Relaxed point defects in Ag2CuPTe4 (I-4)

Each is one defect in a periodic cell, named by the atoms that it adds and removes. Nearby atoms may have rearranged, and its site needn't be the most stable one. Unless it was free, the lattice is the bulk crystal's, which may come from another functional.

One interstitial N atom (Ag12Cu6NP6Te24, charge -2, atomic moments summing to 0.7 μB), loosely relaxed in r2SCAN+rVV10:
49
Lattice="-9.4095 3.1365 -5.7329 -3.1365 9.4095 5.7329 3.1365 9.4095 -5.7329" pbc="T T T"
Ag -6.33 9.607 -8.703
Ag -6.269 15.628 -8.398
Te -4.647 11.21 -7.201
Te -7.694 7.733 -7.111
Te -7.907 13.833 -7.059
Cu -6.221 6.16 -5.769
Cu -6.189 18.538 -5.755
Ag -9.306 9.443 -5.674
Ag -3.108 9.47 -5.71
Cu -6.221 12.513 -5.708
Te 1.321 7.936 -4.523
Te -4.962 14.35 -4.46
Te -4.9 7.878 -4.377
Te -1.271 10.998 -4.406
Te -7.812 4.772 -4.334
Te -7.749 17.218 -4.315
Te -7.617 11.02 -4.213
Ag -4.303 18.595 -3.698
Ag -3.206 12.623 -3.082
P -6.316 3.315 -2.894
P -6.225 9.42 -2.861
P -0.019 9.39 -2.914
P -6.438 15.627 -2.839
Ag -3.218 6.296 -2.728
Ag -9.512 12.58 -2.644
Te -1.519 1.803 -1.577
Te -1.537 14.28 -1.58
Te -10.985 10.461 -1.472
Te -4.674 10.854 -1.483
Te -4.856 17.047 -1.497
Te -7.607 7.922 -1.379
Te -1.539 8.03 -1.338
Te -7.634 14.127 -1.222
Te -4.816 4.824 -1.013
Cu -3.087 3.232 -0.164
Cu -3.151 15.684 -0.203
Ag -0.026 12.592 -0.104
Cu -3.138 9.47 0
Ag -6.073 6.817 0.677
Te -8.536 11.429 0.832
Ag -5.804 11.885 0.802
Te -1.563 4.567 1.391
Te -1.704 11.095 1.445
Te -4.476 14.186 1.404
Te -4.426 8.522 2.001
N -5.443 10.382 2.503
P -3.137 6.15 2.581
P -2.983 12.752 2.841
Ag -3.007 9.375 5.466

One interstitial N atom (Ag12Cu6NP6Te24, atomic moments summing to 0.7 μB), loosely relaxed in r2SCAN+rVV10:
49
Lattice="-9.4095 3.1365 -5.7329 -3.1365 9.4095 5.7329 3.1365 9.4095 -5.7329" pbc="T T T"
Ag -6.397 9.264 -8.666
P -3.149 12.493 -8.634
Ag -6.383 15.829 -8.5
Te -4.574 10.931 -7.28
Te -7.842 13.853 -7.129
Te -7.997 7.703 -7.026
Cu -6.196 12.309 -6.003
Ag -9.336 15.654 -5.724
Cu -6.343 18.753 -5.703
Cu -6.538 6.317 -5.556
Ag -3.096 9.358 -5.578
Ag -9.415 9.611 -5.63
Te -4.557 13.816 -4.768
Te 1.392 7.829 -4.373
Te -1.239 10.906 -4.352
Te -5.042 7.93 -4.324
Te -7.608 11.117 -4.265
Te -7.782 4.644 -4.164
Te -7.631 17.146 -4.241
N -5.739 14.271 -3.257
Ag -3.164 6.347 -2.93
P 0.042 9.336 -2.897
Ag -2.994 12.461 -2.928
P -0.022 15.692 -2.872
Ag -3.198 18.812 -2.855
P -6.282 9.524 -2.846
Ag -9.392 12.697 -2.727
P -6.377 15.576 -2.661
Te -4.68 4.462 -1.479
Te -1.529 1.733 -1.425
Te -7.779 8.105 -1.37
Te -1.587 8.09 -1.431
Te -10.977 10.757 -1.416
Te -4.732 10.911 -1.399
Te -1.526 14.282 -1.413
Te -4.743 17.05 -1.354
Te -7.956 14.426 -1.086
Ag -6.118 6.354 -0.132
Cu -3.084 3.155 -0.047
Cu -3.168 9.51 -0.02
Ag -12.502 12.522 -0.037
Cu -3.157 15.637 -0.026
Ag -6.312 12.568 0.051
Te -1.786 4.803 1.363
Te -4.488 7.862 1.412
Te -8.088 10.986 1.362
Te -1.761 11.051 1.426
Te -4.503 14.071 1.418
P -3.146 12.558 2.887
